Relaxed structures from a DFT study of H2 adsorbed on Mo(110) precovered with 1.1 PhEt per nm²

They can include metastable forms and reference structures, such as a clean host or a free molecule. Learned potentials proposed many of the starting structures, and made any amorphous part.

A slab (C16H22Mo100), relaxed in rev-vdW-DF2 with the first 50 atoms held:
138
Lattice="13.6343 0 0 -4.5448 12.8545 0 0 0 25" pbc="T T F"
Mo 0 0 6
Mo 2.727 0 6
Mo 5.454 0 6
Mo 8.181 0 6
Mo 10.907 0 6
Mo -0.909 2.571 6
Mo 1.818 2.571 6
Mo 4.545 2.571 6
Mo 7.272 2.571 6
Mo 9.998 2.571 6
Mo -1.818 5.142 6
Mo 0.909 5.142 6
Mo 3.636 5.142 6
Mo 6.363 5.142 6
Mo 9.089 5.142 6
Mo -2.727 7.713 6
Mo 0 7.713 6
Mo 2.727 7.713 6
Mo 5.454 7.713 6
Mo 8.181 7.713 6
Mo -3.636 10.284 6
Mo -0.909 10.284 6
Mo 1.818 10.284 6
Mo 4.545 10.284 6
Mo 7.272 10.284 6
Mo 0.909 1.286 8.226
Mo 3.636 1.286 8.226
Mo 6.363 1.286 8.226
Mo 9.089 1.286 8.226
Mo 11.816 1.286 8.226
Mo 0 3.856 8.226
Mo 2.727 3.856 8.226
Mo 5.454 3.856 8.226
Mo 8.181 3.856 8.226
Mo 10.907 3.856 8.226
Mo -0.909 6.427 8.226
Mo 1.818 6.427 8.226
Mo 4.545 6.427 8.226
Mo 7.272 6.427 8.226
Mo 9.999 6.427 8.226
Mo -1.818 8.998 8.226
Mo 0.909 8.998 8.226
Mo 3.636 8.998 8.226
Mo 6.363 8.998 8.226
Mo 9.089 8.998 8.226
Mo -2.727 11.569 8.226
Mo 0 11.569 8.226
Mo 2.727 11.569 8.226
Mo 5.454 11.569 8.226
Mo 8.181 11.569 8.226
Mo -0.905 2.568 10.449
Mo 7.276 2.57 10.439
Mo 0.912 5.137 10.444
Mo 3.632 5.146 10.442
Mo 9.089 5.142 10.434
Mo 5.449 7.716 10.448
Mo 10.903 7.714 10.439
Mo -0.901 10.294 10.449
Mo 4.551 10.286 10.446
Mo 0.901 12.844 10.449
Mo 9.084 12.852 10.446
Mo 2.719 0.004 10.47
Mo 8.163 0.001 10.457
Mo 10.889 0.011 10.457
Mo 1.818 2.571 10.454
Mo 4.554 2.566 10.47
Mo 9.992 2.59 10.46
Mo 6.373 5.143 10.477
Mo 11.805 5.142 10.477
Mo -0.009 7.718 10.47
Mo 2.727 7.712 10.453
Mo 8.187 7.695 10.46
Mo -3.618 10.283 10.457
Mo 1.827 10.279 10.47
Mo 7.291 10.273 10.458
Mo 0.904 1.296 12.608
Mo 3.612 1.291 12.593
Mo 11.848 1.276 12.586
Mo 10.938 3.828 12.581
Mo 0.014 3.856 12.603
Mo 2.723 3.857 12.603
Mo 5.392 3.898 12.605
Mo -0.847 6.387 12.605
Mo 1.823 6.427 12.602
Mo 4.532 6.43 12.605
Mo 7.241 6.456 12.58
Mo 0.933 8.993 12.593
Mo 3.642 8.988 12.608
Mo 6.332 9.008 12.585
Mo 5.465 11.548 12.583
Mo -2.75 11.582 12.591
Mo 0 11.569 12.563
Mo 2.75 11.556 12.591
Mo 8.169 11.591 12.585
Mo 6.371 1.293 12.682
Mo 9.123 1.262 12.737
Mo 8.187 3.834 12.666
Mo 9.991 6.449 12.665
Mo -1.825 8.99 12.683
Mo 9.057 9.022 12.736
C 6.556 3.002 14.577
C -2.009 7.281 14.577
C 7.571 0.772 14.822
H 5.671 3.631 14.844
H -1.124 6.653 14.843
C -3.027 9.51 14.826
C 8.896 1.369 14.927
C 6.369 1.57 14.859
C 9.006 2.812 14.889
C 7.846 3.647 14.852
C 10.336 6.635 14.852
C 9.175 7.468 14.889
C -1.823 8.713 14.861
C 9.283 8.912 14.927
H 9.953 3.241 15.238
H 8.228 7.038 15.237
H -2.942 10.554 15.163
H 2.94 12.583 15.159
H 4.259 1.592 15.291
H 7.865 4.626 15.336
H 10.318 5.655 15.335
H 0.287 8.695 15.29
H 9.695 0.796 15.403
H 8.482 9.484 15.4
H 5.046 0.021 15.525
H -0.504 10.262 15.535
C 5.182 1.107 15.675
C -0.636 9.175 15.678
H 12.141 1.694 16.931
C 5.34 1.418 17.169
C -0.791 8.852 17.17
H 5.441 2.501 17.338
H -0.887 7.768 17.332
H 6.236 0.927 17.578
H 11.876 1.545 17.618
H -1.689 9.336 17.584
H 4.466 1.065 17.736
H 0.082 9.205 17.739
